Relaxed surfaces of CsTe2ZrSi9Ti4GaHf (Pmmm)

Miller indices refer to the conventional cell with roughly a = 3.6 Å, b = 3.6 Å, c = 52.5 Å. A slab's termination, or an adsorbate's site, needn't be the most stable one. Unless it was free, the lattice is the bulk crystal's, which may come from another functional.

A (001) slab (4 Cs, 4 Ga, 4 Hf, 36 Si, 8 Te, 16 Ti and 4 Zr atoms), relaxed in r2SCAN+rVV10 with the first 70 atoms held:
76
Lattice="5.0942 0 0 0.0033 5.0942 0 0 0 68.9408" pbc="T T F"
Hf 2.547 0 12.5
Hf 0.002 2.547 12.5
Si 3.821 1.274 14.549
Si 1.276 3.821 14.549
Si 1.274 1.274 14.558
Si 3.823 3.821 14.558
Ti 0 0 16.531
Ti 2.549 2.547 16.531
Si 2.547 0 17.159
Si 0.002 2.547 17.159
Si 3.821 1.274 18.75
Si 1.276 3.821 18.75
Ti 1.274 1.274 19.248
Ti 3.823 3.821 19.248
Ga 0 0 21.304
Si 2.547 0 21.304
Si 0.002 2.547 21.304
Ga 2.549 2.547 21.304
Ti 3.821 1.274 23.352
Ti 1.276 3.821 23.352
Si 1.274 1.274 23.862
Si 3.823 3.821 23.862
Si 2.547 0 25.453
Si 0.002 2.547 25.453
Ti 0 0 26.068
Ti 2.549 2.547 26.068
Si 1.274 1.274 28.049
Si 3.821 1.274 28.047
Si 1.276 3.821 28.047
Si 3.823 3.821 28.049
Zr 2.547 0 30.147
Zr 0.002 2.547 30.147
Te 0 0 31.666
Te 2.549 2.547 31.666
Cs 2.547 0 34.47
Cs 0.002 2.547 34.47
Te 0 0 37.275
Te 2.549 2.547 37.275
Zr 2.547 0 38.794
Zr 0.002 2.547 38.794
Si 1.274 1.274 40.892
Si 3.821 1.274 40.894
Si 1.276 3.821 40.894
Si 3.823 3.821 40.892
Ti 0 0 42.873
Ti 2.549 2.547 42.873
Si 2.547 0 43.487
Si 0.002 2.547 43.487
Si 1.274 1.274 45.079
Si 3.823 3.821 45.079
Ti 3.821 1.274 45.588
Ti 1.276 3.821 45.588
Ga 0 0 47.636
Si 2.547 0 47.637
Si 0.002 2.547 47.637
Ga 2.549 2.547 47.636
Ti 1.274 1.274 49.693
Ti 3.823 3.821 49.693
Si 3.821 1.274 50.191
Si 1.276 3.821 50.191
Si 2.547 0 51.782
Si 0.002 2.547 51.782
Ti 0 0 52.41
Ti 2.549 2.547 52.41
Si 1.274 1.274 54.382
Si 3.821 1.274 54.392
Si 1.276 3.821 54.392
Si 3.823 3.821 54.382
Hf 2.547 0 56.44
Hf 0.002 2.547 56.44
Cs 2.547 0 8.261
Te 0 0 11.02
Te 2.549 2.547 11.02
Te 0 0 57.921
Te 2.549 2.547 57.921
Cs 0.002 2.547 60.68

A (001) slab (4 Cs, 4 Ga, 4 Hf, 36 Si, 8 Te, 16 Ti and 4 Zr atoms), relaxed in r2SCAN+rVV10:
76
Lattice="5.0942 0 0 0.0033 5.0942 0 0 0 68.9408" pbc="T T F"
Cs 2.547 0 8.274
Te 0 0 11.01
Te 2.549 2.547 11.01
Zr 2.547 0 12.522
Zr 0.002 2.547 12.498
Si 1.273 1.275 14.616
Si 3.823 1.275 14.62
Si 1.275 3.82 14.62
Si 3.824 3.82 14.616
Ti 0 0 16.6
Ti 2.549 2.547 16.6
Si 2.547 0 17.212
Si 0.002 2.547 17.215
Si 1.275 1.273 18.807
Si 3.823 3.821 18.807
Ti 3.821 1.273 19.312
Ti 1.276 3.821 19.312
Ga 0 0 21.362
Si 2.547 0 21.362
Si 0.002 2.547 21.362
Ga 2.549 2.547 21.362
Ti 1.274 1.274 23.416
Ti 3.823 3.821 23.416
Si 3.821 1.274 23.912
Si 1.276 3.821 23.912
Si 2.547 0 25.504
Si 0.002 2.547 25.504
Ti 0 0 26.131
Ti 2.549 2.547 26.131
Si 1.274 1.274 28.105
Si 3.821 1.274 28.11
Si 1.276 3.821 28.11
Si 3.823 3.821 28.105
Hf 2.547 0 30.161
Hf 0.002 2.547 30.161
Te 0 0 31.656
Te 2.549 2.547 31.656
Cs 2.547 0 34.47
Cs 0.002 2.547 34.47
Te 0 0 37.285
Te 2.549 2.547 37.285
Hf 2.547 0 38.78
Hf 0.002 2.547 38.78
Si 1.274 1.274 40.836
Si 3.821 1.274 40.831
Si 1.276 3.821 40.831
Si 3.823 3.821 40.836
Ti 0 0 42.81
Ti 2.549 2.547 42.81
Si 2.547 0 43.437
Si 0.002 2.547 43.437
Si 3.821 1.274 45.028
Si 1.276 3.821 45.028
Ti 1.274 1.274 45.525
Ti 3.823 3.821 45.525
Ga 0 0 47.579
Si 2.547 0 47.579
Si 0.002 2.547 47.578
Ga 2.549 2.547 47.579
Ti 3.822 1.274 49.628
Ti 1.276 3.82 49.628
Si 1.274 1.274 50.134
Si 3.823 3.82 50.134
Si 2.547 0 51.726
Si 0.002 2.547 51.728
Ti 0 0 52.341
Ti 2.549 2.547 52.341
Si 1.275 1.273 54.325
Si 3.82 1.272 54.321
Si 1.277 3.822 54.321
Si 3.822 3.822 54.325
Zr 2.547 0 56.443
Zr 0.002 2.547 56.419
Te 0 0 57.931
Te 2.549 2.547 57.931
Cs 0.002 2.547 60.667

A (112) slab (10 Cs, 10 Ga, 10 Hf, 90 Si, 20 Te, 40 Ti and 10 Zr atoms), relaxed in r2SCAN+rVV10 with the first 66 atoms held:
190
Lattice="5.0942 0 0 -0.0033 52.8071 0 0 0 28.6609" pbc="T T F"
Si 1.279 18.969 12.249
Si 3.826 18.959 12.248
Si 1.278 45.31 12.243
Si 3.825 45.308 12.243
Ti 0.007 7.38 12.406
Ti 2.552 33.723 12.4
Si 2.554 7.992 12.465
Si 0.005 34.348 12.46
Ga 0.007 12.122 12.865
Si 2.554 12.122 12.865
Si 0.005 38.473 12.86
Ga 2.552 38.474 12.86
Si 2.554 16.248 13.265
Ti 0.007 16.873 13.326
Si 0.005 42.604 13.26
Ti 2.552 43.215 13.32
Si 1.281 5.286 13.482
Si 3.828 5.288 13.482
Si 1.279 31.627 13.476
Si 3.826 31.636 13.477
Hf 2.554 20.885 13.714
Zr 0.005 47.275 13.713
Si 1.281 9.454 13.886
Ti 3.828 9.96 13.935
Te 0.007 22.373 13.859
Si 1.279 35.808 13.881
Ti 3.826 36.304 13.929
Te 2.552 48.787 13.86
Cs 2.554 25.175 14.13
Cs 0.005 51.578 14.13
Ti 1.281 14.045 14.331
Ti 1.279 40.39 14.325
Te 2.555 1.563 14.401
Si 3.828 14.542 14.379
Te 0.007 27.977 14.402
Si 3.826 40.896 14.374
Zr 0.008 3.075 14.547
Hf 2.554 29.465 14.546
Si 1.281 18.713 14.784
Si 3.828 18.723 14.784
Si 1.279 45.062 14.778
Si 3.826 45.064 14.778
Ti 2.555 7.135 14.941
Ti 0.007 33.477 14.935
Si 0.008 7.746 15
Si 2.554 34.102 14.996
Si 0.008 11.877 15.4
Ga 2.555 11.876 15.4
Ga 0.007 38.228 15.395
Si 2.554 38.227 15.395
Si 0.008 16.002 15.8
Si 2.554 42.358 15.796
Ti 2.555 16.627 15.861
Ti 0.007 42.969 15.855
Si 1.283 5.042 16.018
Si 3.83 5.04 16.017
Si 1.281 31.391 16.012
Si 3.828 31.381 16.011
Hf 0.008 20.639 16.25
Zr 2.554 47.029 16.248
Si 3.83 9.208 16.421
Te 2.555 22.127 16.394
Si 3.828 35.563 16.417
Te 0.007 48.541 16.395
Ti 1.283 9.715 16.47
Ti 1.281 36.059 16.465
Cs 2.558 25.882 7.69
Cs 0 52.257 7.693
Te 0.008 22.449 8.146
Te 2.549 48.847 8.094
Si 2.536 16.683 8.199
Si 0.023 43.039 8.195
Ti 5.076 17.184 8.509
Ti 2.578 43.53 8.499
Si 1.257 6.021 8.602
Si 3.809 5.992 8.592
Si 1.299 32.342 8.597
Si 3.843 32.318 8.587
Te 2.546 2.271 8.81
Si 1.3 10.006 8.827
Si 1.256 36.338 8.824
Zr 0.001 47.614 8.771
Hf 2.556 21.26 8.858
Te 0.014 28.666 8.869
Ti 3.86 10.349 9.036
Ti 3.79 36.693 9.031
Si 3.809 14.976 9.245
Si 3.847 41.323 9.239
Zr 5.092 3.757 9.384
Ti 1.266 14.625 9.449
Hf 2.561 30.128 9.43
Ti 1.294 40.974 9.443
Si 5.088 8.11 9.666
Si 1.302 19.104 9.695
Si 3.819 19.107 9.7
Si 2.566 34.448 9.66
Si 1.252 45.446 9.693
Si 3.835 45.45 9.697
Ti 2.546 7.746 9.973
Si 0.007 12.384 10.03
Ti 0.015 34.079 9.968
Si 2.552 38.731 10.03
Ga 2.543 12.359 10.241
Ga 0.015 38.707 10.235
Si 5.076 16.427 10.85
Si 2.578 42.778 10.842
Ti 2.571 17.05 10.872
Ti 5.081 43.388 10.867
Si 1.278 5.569 10.984
Si 3.847 5.559 10.978
Cs 0.005 25.475 11.022
Si 1.281 31.917 10.984
Si 3.81 31.908 10.978
Cs 2.552 51.883 11.01
Hf 0.008 21.103 11.137
Zr 2.548 47.496 11.122
Te 2.552 22.71 11.237
Te 0.004 49.099 11.184
Si 3.877 9.649 11.398
Si 3.772 35.996 11.391
Ti 1.302 10.159 11.46
Ti 1.254 36.51 11.455
Te 0.008 1.838 11.696
Te 2.551 28.232 11.717
Ti 3.8 14.294 11.826
Ti 3.852 40.642 11.821
Zr 2.556 3.319 11.906
Si 1.26 14.718 11.921
Hf 0.003 29.708 11.919
Si 1.298 41.07 11.917
Ti 3.833 13.822 16.843
Ti 3.825 40.171 16.839
Si 1.32 14.376 16.918
Si 1.244 40.725 16.911
Te 2.554 27.647 17.022
Te 0.01 1.259 17.074
Zr 2.56 2.847 17.13
Hf 0.005 29.24 17.115
Cs 0.007 24.877 17.201
Cs 2.554 51.281 17.214
Si 1.283 18.442 17.275
Si 3.814 18.443 17.266
Si 1.274 44.795 17.271
Si 3.843 44.795 17.262
Ti 0.021 6.959 17.405
Ti 2.544 33.296 17.4
Si 2.526 7.596 17.499
Si 0.037 33.946 17.492
Si 2.534 11.644 17.897
Ga 5.072 11.657 17.866
Si 0.026 37.991 17.891
Ga 2.583 38.003 17.86
Ti 5.049 16.263 18.332
Ti 2.605 42.6 18.326
Si 1.267 4.892 18.571
Si 3.851 4.892 18.556
Si 1.295 31.234 18.568
Si 3.809 31.234 18.555
Si 2.499 15.848 18.657
Si 0.061 42.192 18.652
Hf 2.53 20.261 18.77
Zr 0.031 46.642 18.804
Ti 3.867 9.477 18.976
Ti 3.789 35.823 18.97
Si 1.319 9.084 19.217
Si 1.242 35.433 19.213
Ti 1.267 13.539 19.288
Te 5.082 21.733 19.314
Ti 1.295 39.885 19.284
Hf 2.554 29.089 19.407
Te 2.574 48.134 19.361
Zr 0.011 2.737 19.493
Si 3.831 13.993 19.519
Si 3.825 40.334 19.517
Si 3.869 44.386 19.65
Si 1.241 18.078 19.668
Si 3.788 18.056 19.659
Si 1.322 44.412 19.658
Ti 2.561 6.772 19.803
Ti 0.001 33.118 19.793
Si 0.013 7.259 20.075
Te 0.009 27.89 20.112
Si 2.549 33.613 20.07
Te 2.556 1.495 20.163
Si 0.094 11.368 20.29
Si 2.479 37.725 20.285
Ga 2.644 11.478 20.399
Ga 5.025 37.81 20.391
Cs 2.544 24.507 20.573
Cs 0.017 50.947 20.567

A (110) slab (10 Cs, 10 Ga, 10 Hf, 90 Si, 20 Te, 40 Ti and 10 Zr atoms), relaxed in r2SCAN+rVV10 with the first 54 atoms held:
190
Lattice="5.0942 0 0 0 52.5608 0 0 0 29.1155" pbc="T T F"
Si 1.278 6.421 13.284
Si 3.825 6.424 13.284
Si 1.278 10.609 13.284
Ti 3.825 11.118 13.284
Ti 1.278 15.222 13.284
Si 3.825 15.721 13.284
Si 1.278 19.912 13.284
Si 3.825 19.921 13.284
Si 1.278 32.649 13.284
Si 3.825 32.639 13.284
Si 3.825 36.84 13.284
Ti 1.278 37.339 13.284
Ti 3.825 41.443 13.284
Si 1.278 41.952 13.284
Si 1.278 46.139 13.284
Si 3.825 46.137 13.284
Cs 0.005 0 14.558
Te 2.552 2.805 14.558
Zr 0.005 4.323 14.558
Ti 2.552 8.402 14.558
Si 0.005 9.017 14.558
Si 0.005 13.167 14.558
Ga 2.552 13.166 14.558
Si 0.005 17.311 14.558
Ti 2.552 17.939 14.558
Hf 0.005 21.97 14.558
Te 2.552 23.465 14.558
Cs 0.005 26.28 14.558
Te 2.552 29.096 14.558
Hf 0.005 30.591 14.558
Ti 2.552 34.622 14.558
Si 0.005 35.25 14.558
Si 0.005 39.394 14.558
Ga 2.552 39.395 14.558
Si 0.005 43.544 14.558
Ti 2.552 44.158 14.558
Zr 0.005 48.237 14.558
Te 2.552 49.756 14.558
Si 1.279 6.424 15.831
Si 3.826 6.421 15.831
Si 3.826 10.609 15.831
Ti 1.279 11.118 15.831
Ti 3.826 15.222 15.831
Si 1.279 15.721 15.831
Si 1.279 19.921 15.831
Si 3.826 19.912 15.831
Si 1.279 32.639 15.831
Si 3.826 32.649 15.831
Si 1.279 36.84 15.831
Ti 3.826 37.339 15.831
Ti 1.279 41.443 15.831
Si 3.826 41.952 15.831
Si 1.279 46.137 15.831
Si 3.826 46.139 15.831
Cs 5.088 26.09 8.075
Cs 0.013 52.399 8.089
Si 1.246 19.517 8.388
Si 3.797 19.579 8.382
Si 3.86 45.716 8.384
Si 1.302 45.779 8.377
Te 2.557 3.266 8.827
Te 2.545 29.538 8.875
Te 2.561 49.478 8.896
Te 2.54 23.201 8.952
Zr 0.017 47.947 9.325
Si 5.087 17.372 9.392
Hf 5.085 21.695 9.378
Si 0.018 43.588 9.39
Si 0.017 9.005 9.466
Ga 2.603 13.129 9.534
Si 5.089 35.235 9.465
Ga 2.502 39.35 9.534
Zr 0.008 4.441 9.61
Si 0.054 13.19 9.6
Si 5.05 39.414 9.602
Ti 2.563 8.489 9.685
Ti 2.585 17.782 9.683
Hf 0 30.665 9.69
Ti 2.543 34.712 9.688
Ti 2.519 43.994 9.683
Si 3.803 10.721 10.498
Si 1.315 15.594 10.463
Si 1.304 36.946 10.498
Si 3.789 41.814 10.469
Si 1.263 6.505 10.742
Si 3.848 6.504 10.73
Ti 3.876 15.243 10.729
Si 1.256 32.725 10.726
Si 3.839 32.725 10.737
Ti 1.229 41.465 10.73
Ti 1.255 11.114 10.766
Si 1.27 19.819 10.8
Si 3.822 19.819 10.801
Ti 3.851 37.336 10.767
Si 1.279 46.045 10.793
Si 3.835 46.045 10.794
Cs 2.547 26.257 11.418
Cs 2.555 52.537 11.411
Te 5.091 23.436 11.818
Te 0.011 49.708 11.797
Te 0.006 2.745 11.88
Hf 2.545 21.957 11.902
Te 0.002 29.007 11.928
Zr 2.556 48.224 11.888
Zr 2.55 4.336 11.97
Si 2.543 13.186 12.035
Hf 2.551 30.605 11.983
Si 2.563 39.407 12.036
Ti 0.003 8.456 12.09
Si 2.59 9.104 12.057
Ga 5.09 13.169 12.056
Si 2.505 17.204 12.066
Ti 5.093 17.885 12.069
Ti 0.005 34.671 12.089
Si 2.513 35.33 12.059
Ga 0.016 39.392 12.057
Si 2.6 43.432 12.066
Ti 0.011 44.105 12.065
Si 2.538 9.028 17.044
Si 2.568 17.33 17.022
Si 2.566 35.256 17.043
Si 2.536 43.557 17.024
Ti 5.086 8.432 17.084
Ti 0.006 17.914 17.054
Hf 2.567 21.952 17.138
Ti 0.019 34.652 17.08
Ti 0.005 44.129 17.054
Zr 2.547 4.324 17.214
Ga 0.014 13.172 17.187
Si 2.557 13.181 17.177
Te 0.018 23.559 17.184
Hf 2.56 30.591 17.2
Si 2.548 39.403 17.178
Ga 5.091 39.394 17.187
Zr 2.54 48.221 17.151
Te 5.088 49.821 17.234
Te -0.001 2.828 17.287
Te 0.012 29.102 17.265
Cs 2.545 0.014 17.703
Cs 2.561 26.293 17.689
Si 1.252 6.476 18.338
Si 3.822 6.485 18.335
Si 1.226 10.566 18.314
Ti 3.798 11.087 18.313
Ti 1.296 15.295 18.316
Si 3.872 15.767 18.281
Si 1.284 32.711 18.329
Si 3.85 32.702 18.332
Si 3.882 36.785 18.314
Ti 1.31 37.311 18.313
Ti 3.81 41.516 18.317
Si 1.235 41.988 18.281
Si 1.286 19.85 18.396
Si 3.855 19.857 18.418
Si 1.249 46.078 18.415
Si 3.822 46.069 18.392
Hf 0.027 21.923 19.433
Ti 2.55 8.555 19.529
Ti 2.556 17.808 19.462
Ti 2.556 34.765 19.527
Ti 2.548 44.031 19.466
Zr 5.079 48.146 19.515
Si 0.036 17.414 19.723
Hf 0.006 30.79 19.713
Si 5.068 43.637 19.721
Zr 0.006 4.538 19.763
Ga 2.535 13.199 19.788
Ga 2.574 39.419 19.789
Si 0.006 8.893 19.885
Si 5.076 13.184 19.894
Si 0.006 35.106 19.884
Si 0.032 39.405 19.893
Te 2.553 29.285 20.137
Te 2.553 3.009 20.197
Te 2.574 23.043 20.249
Te 2.531 49.317 20.297
Ti 1.226 11.063 20.728
Ti 3.898 15.335 20.713
Si 1.269 32.922 20.746
Si 3.818 32.895 20.749
Ti 3.884 37.28 20.727
Ti 1.209 41.557 20.714
Si 1.289 6.693 20.751
Si 3.841 6.723 20.75
Si 3.787 10.701 20.918
Si 1.344 15.784 20.922
Si 1.322 36.909 20.916
Si 3.764 42.005 20.922
Cs 5.093 0.107 21.05
Cs 0.012 26.412 21.054

A (113) slab (10 Cs, 10 Ga, 10 Hf, 90 Si, 20 Te, 40 Ti and 10 Zr atoms), relaxed in r2SCAN+rVV10 with the first 82 atoms held:
190
Lattice="5.0942 0 0 2.5421 53.1133 0 0 0 30.3103" pbc="T T F"
Te 5.098 28.06 12.406
Ga 2.552 11.93 12.635
Si 5.099 11.93 12.635
Hf 2.55 29.54 12.621
Zr 5.096 47.369 12.639
Si 1.279 5.074 12.925
Si 3.826 5.072 12.925
Ti 6.37 40.462 12.922
Te 2.549 48.872 12.858
Si 3.823 40.966 12.995
Si 5.099 16.032 13.231
Ti 5.098 33.529 13.201
Ti 2.552 16.653 13.322
Si 2.55 34.15 13.291
Cs 5.096 51.648 13.261
Si 3.826 9.216 13.527
Ti 1.279 9.72 13.6
Si 3.823 45.11 13.598
Si 6.37 45.108 13.597
Te 5.101 1.31 13.665
Zr 2.554 2.813 13.883
Hf 5.099 20.642 13.901
Si 2.55 38.251 13.888
Ga 5.098 38.252 13.888
Te 2.552 22.121 14.117
Ti 3.826 13.781 14.191
Si 3.825 31.384 14.176
Si 6.372 31.393 14.177
Si 1.279 14.275 14.263
Ti 5.101 6.849 14.47
Cs 5.099 24.908 14.522
Si 2.55 42.358 14.485
Si 2.554 7.457 14.559
Ti 5.098 42.966 14.573
Si 3.825 35.541 14.78
Si 1.279 18.432 14.867
Si 3.826 18.422 14.866
Te 2.552 27.694 14.927
Ti 6.372 36.034 14.852
Hf 5.099 29.173 15.142
Si 2.554 11.564 15.156
Ga 5.101 11.563 15.155
Zr 2.55 47.003 15.16
Si 1.281 4.706 15.445
Si 3.828 4.708 15.446
Ti 3.825 40.096 15.443
Te 5.098 48.505 15.378
Si 6.372 40.599 15.516
Ti 2.552 33.162 15.722
Si 2.554 15.665 15.752
Ti 5.101 16.287 15.842
Si 5.099 33.783 15.812
Cs 2.55 51.281 15.782
Si 1.281 8.849 16.048
Ti 3.828 9.353 16.121
Si 3.825 44.741 16.118
Si 6.372 44.743 16.118
Te 2.555 0.943 16.185
Zr 5.103 2.446 16.404
Hf 2.554 20.276 16.422
Ga 2.552 37.886 16.408
Si 5.099 37.885 16.408
Te 5.101 21.755 16.637
Ti 1.281 13.415 16.712
Si 3.826 31.027 16.698
Si 6.374 31.017 16.697
Si 3.828 13.908 16.783
Ti 2.555 6.483 16.991
Cs 2.554 24.541 17.042
Si 5.099 41.991 17.005
Si 5.103 7.091 17.079
Ti 2.552 42.6 17.094
Si 6.374 35.174 17.301
Si 1.281 18.056 17.386
Si 3.828 18.065 17.388
Te 5.101 27.327 17.447
Ti 3.826 35.668 17.373
Ga 2.555 11.197 17.676
Si 5.103 11.197 17.676
Hf 2.554 28.807 17.662
Zr 5.099 46.636 17.68
Te 2.552 48.139 17.899
Cs 5.105 25.875 8.106
Si 5.095 16.734 8.196
Te 2.564 22.47 8.415
Ti 2.548 17.201 8.517
Si 1.278 14.97 9.119
Hf 5.114 21.24 9.069
Ti 3.84 14.575 9.332
Si 6.386 32.252 9.338
Si 3.84 32.273 9.352
Si 2.58 43.079 9.436
Te 2.56 28.593 9.504
Cs 2.539 52.144 9.724
Si 1.28 19.05 9.8
Si 3.855 19.052 9.801
Si 3.792 36.28 9.75
Ti 5.133 43.559 9.761
Te 5.096 48.894 9.754
Ti 6.326 36.644 9.974
Ga 5.211 12.163 10.066
Si 2.681 12.274 10.063
Hf 5.107 30.029 10.125
Zr 2.55 47.611 10.303
Si 6.4 41.308 10.373
Si 5.11 34.361 10.498
Ti 3.849 40.927 10.545
Si 1.231 5.614 10.58
Si 3.784 5.572 10.569
Te 2.537 1.801 10.816
Si 2.555 16.298 10.818
Ti 2.559 33.971 10.788
Si 1.285 9.605 10.925
Ti 5.132 16.931 10.877
Si 5.105 38.649 11.081
Si 3.804 45.395 11.067
Si 6.385 45.4 11.075
Ti 3.834 10.054 11.19
Zr 5.08 3.299 11.336
Hf 2.559 20.977 11.336
Ga 2.568 38.61 11.269
Cs 2.553 25.349 11.445
Te 5.102 22.582 11.513
Si 5.053 7.743 11.745
Ti 1.274 14.116 11.665
Si 3.828 31.775 11.719
Si 6.355 31.767 11.711
Si 3.826 14.507 11.8
Ti 2.511 7.323 12.021
Si 5.136 42.678 12.054
Ti 2.537 43.276 12.124
Si 1.28 18.781 12.334
Si 3.825 18.78 12.337
Si 6.315 35.841 12.298
Ti 3.798 36.355 12.385
Ti 6.371 39.757 17.943
Si 1.284 4.348 17.98
Si 3.826 4.348 17.979
Si 3.79 40.305 18.04
Ti 5.091 32.86 18.173
Ti 2.512 15.823 18.292
Si 2.583 33.509 18.297
Si 3.828 8.616 18.51
Ti 1.277 9.013 18.646
Si 5.054 15.39 18.562
Si 3.82 44.356 18.595
Si 6.388 44.355 18.587
Te 5.107 0.505 18.844
Hf 5.082 19.808 18.939
Si 2.57 37.531 18.89
Ga 5.127 37.543 18.86
Cs 5.101 50.837 18.872
Zr 2.563 2.105 18.985
Ti 3.837 13.078 19.123
Si 3.841 30.742 19.232
Si 6.356 30.743 19.22
Ti 5.133 6.208 19.435
Si 1.288 13.535 19.385
Te 2.539 21.293 19.447
Si 2.556 6.827 19.495
Ti 5.151 42.112 19.544
Si 1.236 17.541 19.737
Si 3.789 17.579 19.748
Si 2.606 41.688 19.847
Ti 6.333 35.31 19.863
Hf 5.099 28.564 19.953
Si 3.786 34.907 20.09
Si 2.686 10.853 20.247
Ga 5.216 10.971 20.242
Zr 2.576 46.126 20.216
Ti 3.839 39.355 20.372
Si 1.281 4.085 20.511
Si 3.861 4.083 20.511
Te 2.554 27.312 20.532
Cs 5.093 24.037 20.61
Ti 2.547 32.562 20.551
Si 6.371 39.791 20.628
Te 5.12 47.59 20.846
Si 5.094 33.046 20.854
Ti 3.844 8.552 20.978
Si 6.415 43.832 20.952
Si 3.868 43.858 20.962
Si 1.279 8.157 21.194
Zr 5.116 1.88 21.327
Si 5.025 37.15 21.269
Ga 2.479 37.222 21.377
Ti 2.55 5.929 21.801
Te 2.567 0.607 21.942
Si 5.097 6.385 22.114
Cs 2.565 50.342 22.197

A (112) slab (10 Cs, 10 Ga, 10 Hf, 90 Si, 20 Te, 40 Ti and 10 Zr atoms), relaxed in r2SCAN+rVV10 with the first 70 atoms held:
190
Lattice="5.0942 0 0 -0.0033 52.8071 0 0 0 29.0612" pbc="T T F"
Si 1.279 14.787 12.244
Si 1.278 41.142 12.24
Te 0.007 1.809 12.266
Te 2.552 28.223 12.267
Zr 2.554 3.32 12.412
Hf 0.005 29.711 12.411
Si 1.279 18.969 12.65
Si 3.826 18.959 12.649
Si 1.278 45.31 12.644
Si 3.825 45.308 12.643
Ti 0.007 7.38 12.806
Ti 2.552 33.723 12.8
Si 2.554 7.992 12.865
Si 0.005 34.348 12.861
Ga 0.007 12.122 13.265
Si 2.554 12.122 13.266
Si 0.005 38.473 13.26
Ga 2.552 38.474 13.261
Si 2.554 16.248 13.665
Ti 0.007 16.873 13.726
Si 0.005 42.604 13.661
Ti 2.552 43.215 13.72
Si 1.281 5.286 13.882
Si 3.828 5.288 13.883
Si 1.279 31.627 13.876
Si 3.826 31.636 13.877
Hf 2.554 20.885 14.115
Zr 0.005 47.275 14.114
Si 1.281 9.454 14.286
Ti 3.828 9.96 14.336
Te 0.007 22.373 14.259
Si 1.279 35.808 14.282
Ti 3.826 36.304 14.33
Te 2.552 48.787 14.26
Cs 2.554 25.175 14.531
Cs 0.005 51.578 14.531
Ti 1.281 14.045 14.731
Ti 1.279 40.39 14.726
Te 2.555 1.563 14.801
Si 3.828 14.542 14.78
Te 0.007 27.977 14.802
Si 3.826 40.896 14.775
Zr 0.008 3.075 14.948
Hf 2.554 29.465 14.946
Si 1.281 18.713 15.184
Si 3.828 18.723 15.185
Si 1.279 45.062 15.179
Si 3.826 45.064 15.179
Ti 2.555 7.135 15.341
Ti 0.007 33.477 15.335
Si 0.008 7.746 15.4
Si 2.554 34.102 15.396
Si 0.008 11.877 15.801
Ga 2.555 11.876 15.801
Ga 0.007 38.228 15.796
Si 2.554 38.227 15.796
Si 0.008 16.002 16.201
Si 2.554 42.358 16.196
Ti 2.555 16.627 16.261
Ti 0.007 42.969 16.255
Si 1.283 5.042 16.418
Si 3.83 5.04 16.418
Si 1.281 31.391 16.413
Si 3.828 31.381 16.412
Zr 2.554 47.029 16.649
Hf 0.008 20.639 16.65
Si 3.83 9.208 16.822
Te 2.555 22.127 16.794
Si 3.828 35.563 16.817
Te 0.007 48.541 16.795
Cs 2.565 25.841 8.112
Cs -0.001 52.198 8.115
Ga 2.459 38.864 8.261
Si 5.009 38.989 8.373
Te 0.004 22.46 8.545
Te 2.552 48.849 8.49
Si 2.527 16.711 8.584
Si 0.001 43.094 8.584
Ti 5.066 17.212 8.887
Ti 2.547 43.578 8.856
Si 3.812 5.93 9.012
Si 1.262 5.953 9.024
Si 1.32 32.296 9.002
Si 3.867 32.273 8.993
Si 1.278 36.356 9.141
Si 1.308 9.969 9.226
Zr 0.002 47.61 9.163
Te 2.545 2.212 9.301
Hf 2.55 21.271 9.256
Te 0.026 28.618 9.348
Ti 3.867 10.338 9.435
Ti 3.842 36.811 9.372
Si 3.79 41.27 9.442
Si 3.801 14.996 9.617
Ti 1.242 40.874 9.685
Ti 1.255 14.633 9.8
Zr 5.092 3.699 9.862
Hf 2.578 30.09 9.891
Si 2.609 34.503 10.005
Si 5.089 8.084 10.066
Si 1.297 19.117 10.091
Si 3.812 19.121 10.098
Si 1.255 45.456 10.105
Si 3.84 45.457 10.089
Ti 0.059 34.088 10.33
Ti 2.546 7.714 10.374
Si 0 12.39 10.44
Ga 2.538 12.362 10.638
Ga 0.04 38.693 10.795
Si 2.578 38.71 10.763
Si 5.063 16.456 11.224
Si 2.58 42.757 11.161
Ti 2.565 17.063 11.262
Ti 5.087 43.391 11.254
Si 1.276 5.549 11.407
Si 3.847 5.54 11.4
Si 1.293 31.907 11.395
Si 3.825 31.908 11.386
Hf 0.005 21.107 11.539
Cs 0.004 25.477 11.466
Zr 2.547 47.503 11.527
Cs 2.55 51.879 11.455
Te 2.55 22.715 11.638
Te 0.003 49.094 11.579
Si 3.79 35.976 11.744
Si 3.881 9.641 11.794
Ti 1.277 36.529 11.818
Ti 1.305 10.158 11.856
Ti 3.815 14.302 12.212
Ti 3.837 40.644 12.184
Ti 1.293 36.048 16.849
Ti 1.27 9.706 16.877
Ti 3.83 13.821 17.243
Ti 3.803 40.192 17.205
Si 1.318 14.373 17.317
Si 1.227 40.709 17.267
Te 2.558 27.634 17.424
Te 0.01 1.256 17.482
Zr 2.56 2.847 17.534
Hf 0.009 29.243 17.522
Cs 0.009 24.873 17.595
Cs 2.554 51.278 17.606
Si 1.283 18.442 17.676
Si 3.814 18.443 17.666
Si 1.261 44.81 17.661
Si 3.831 44.801 17.654
Ti 0.021 6.959 17.808
Ti 2.542 33.287 17.799
Si 0.045 33.894 17.837
Si 2.527 7.593 17.9
Si 2.53 11.64 18.298
Ga 5.068 11.657 18.266
Ga 2.57 37.988 18.423
Si 0.013 37.96 18.621
Ti 5.048 16.262 18.731
Ti 2.561 42.636 18.688
Si 1.267 4.893 18.972
Si 3.852 4.894 18.956
Si 1.295 31.229 18.963
Si 3.811 31.233 18.97
Si 0.019 42.266 18.996
Si 2.498 15.846 19.056
Hf 2.53 20.26 19.17
Zr 0.016 46.651 19.199
Ti 3.852 35.716 19.261
Ti 3.866 9.476 19.377
Si 1.307 35.353 19.444
Si 1.318 9.08 19.619
Ti 1.24 40.012 19.626
Ti 1.266 13.539 19.689
Te 5.082 21.732 19.713
Hf 2.557 29.079 19.805
Si 3.799 40.381 19.835
Te 2.563 48.137 19.76
Zr 0.011 2.74 19.898
Si 3.83 13.994 19.92
Si 1.296 44.42 20.049
Si 3.845 44.397 20.037
Si 1.241 18.076 20.068
Si 3.788 18.054 20.059
Ti 2.56 6.772 20.205
Ti 0.041 33.138 20.174
Si 0.012 7.256 20.478
Te 0.01 27.89 20.517
Si 2.581 33.638 20.477
Te 2.556 1.501 20.571
Si 0.099 11.361 20.688
Ga 2.649 11.486 20.8
Cs 2.543 24.508 20.949
Cs 0.011 50.959 20.946
